Relaxed structures: P63mc AlN(11-20) on P3221 SiO2(10-10)

1 cell of AlN(11-20) on 1 of SiO2(10-10), with [0001] along [1-210]; the film is strained by +0.2% and −2.0% in the plane and +0.6% along its normal. The learned potential PET-MAD placed the film on the substrate, for up to three pairs of terminations. DFT then relaxed up to 6 Å on each side of the interface, with the rest of the substrate held and the rest of the film rigid, and the same atoms of each slab alone.

The strained slab of P63mc AlN(11-20) alone (24 Al and 24 N atoms), relaxed in r2SCAN+rVV10:
48
Lattice="4.874 0 0 0 5.3827 0 0 0 30.24" pbc="T T F"
N 4.363 3.216 6.544
N 1.926 5.034 6.544
Al 1.254 3.38 6.716
Al 3.691 4.871 6.716
Al 1.35 0.548 8.055
N 4.343 0.533 8.097
N 1.905 2.334 8.097
Al 3.787 2.32 8.055
Al 1.341 3.232 9.671
N 4.33 3.217 9.655
N 1.893 5.033 9.655
Al 3.778 5.018 9.671
Al 1.342 0.537 11.217
N 4.333 0.534 11.222
N 1.896 2.333 11.222
Al 3.779 2.331 11.217
Al 1.342 3.228 12.779
N 4.332 3.226 12.779
N 1.894 5.024 12.78
Al 3.778 5.022 12.78
Al 1.342 0.536 14.34
N 4.332 0.534 14.34
N 1.894 2.333 14.34
Al 3.778 2.331 14.34
Al 1.342 3.228 15.9
N 4.332 3.226 15.9
N 1.894 5.024 15.9
Al 3.778 5.022 15.9
Al 1.342 0.536 17.461
N 4.332 0.534 17.46
N 1.894 2.333 17.461
Al 3.778 2.331 17.461
Al 1.341 3.23 19.015
N 4.334 3.227 19.016
N 1.897 5.024 19.016
Al 3.778 5.021 19.016
Al 1.341 0.542 20.558
N 4.33 0.526 20.579
N 1.892 2.342 20.579
Al 3.778 2.326 20.558
N 4.343 3.225 22.136
N 1.905 5.027 22.136
Al 1.35 3.241 22.175
Al 3.786 5.01 22.176
Al 1.255 0.694 23.508
Al 3.692 2.174 23.506
N 4.368 0.526 23.68
N 1.93 2.343 23.68

The interface (24 Al, 24 N, 30 O and 15 Si atoms), relaxed in r2SCAN+rVV10:
93
Lattice="4.874 0 0 0 5.3827 0 0 0 51.2" pbc="T T F"
O 0.984 3.945 6.504
O 2.753 0.761 6.742
Si 1.468 5.165 7.293
Si 3.839 1.584 7.511
O 0.406 1.032 7.6
O 3.558 2.802 8.455
O 1.97 4.863 8.857
Si 2.636 3.586 9.553
O 1.626 2.469 10.128
O 3.572 4.16 10.739
O 4.532 1.18 11.262
Si 1.129 1.802 11.507
Si 3.569 0 11.808
O 2.092 0.604 12.034
O 1.107 2.984 12.602
O 4.112 4.779 13.2
Si 0.173 3.588 13.769
O 4.112 2.398 14.337
O 1.107 4.193 14.935
O 2.092 1.19 15.503
Si 3.569 1.794 15.729
Si 1.132 0 16.029
O 4.529 0.604 16.255
O 3.544 2.984 16.823
O 1.675 4.779 17.421
Si 2.61 3.588 17.989
O 1.675 2.398 18.558
O 3.544 4.193 19.156
O 4.529 1.19 19.724
Si 1.132 1.794 19.95
Si 3.569 0 20.25
O 2.092 0.604 20.476
O 1.107 2.984 21.044
O 4.149 4.781 21.627
Si 0.067 3.492 22.177
O 3.919 2.3 22.546
O 2.313 0.52 23.504
O 0.788 3.891 23.563
Si 3.474 1.56 23.91
Si 1.161 5.224 24.387
O 4.738 0.769 24.549
O 2.729 2.566 24.918
O 1.91 4.83 25.875
Si 1.816 3.109 26.138
O 0.237 2.957 26.17
N 2.444 2.351 27.539
Al 1.748 0.497 27.601
Al 4.34 2.244 27.601
N 4.84 0.534 27.693
N 2.396 4.974 29.1
Al 4.285 4.983 29.126
Al 1.825 3.196 29.174
N 4.832 3.184 29.159
Al 1.826 0.469 30.695
N 4.823 0.463 30.73
N 2.393 2.266 30.688
Al 4.282 2.259 30.701
N 4.825 3.148 32.267
Al 1.833 3.152 32.265
N 2.387 4.949 32.252
Al 4.272 4.945 32.266
Al 1.835 0.456 33.823
N 4.826 0.454 33.823
N 2.388 2.253 33.823
Al 4.271 2.251 33.823
Al 1.835 3.148 35.383
N 4.826 3.146 35.383
N 2.388 4.944 35.384
Al 4.271 4.942 35.383
Al 1.835 0.456 36.944
N 4.826 0.454 36.944
N 2.388 2.253 36.944
Al 4.271 2.251 36.944
Al 1.835 3.148 38.504
N 4.826 3.146 38.504
N 2.388 4.944 38.504
Al 4.271 4.942 38.504
Al 1.835 0.458 40.059
N 4.827 0.455 40.059
Al 4.272 2.249 40.059
N 2.39 2.252 40.06
N 4.823 3.137 41.623
Al 1.835 3.153 41.601
Al 4.271 4.937 41.602
N 2.386 4.953 41.623
Al 1.843 0.469 43.218
N 4.836 0.454 43.179
Al 4.279 2.239 43.219
N 2.398 2.255 43.18
Al 4.185 4.785 44.55
Al 1.748 3.305 44.552
N 4.861 3.137 44.723
N 2.424 4.954 44.723
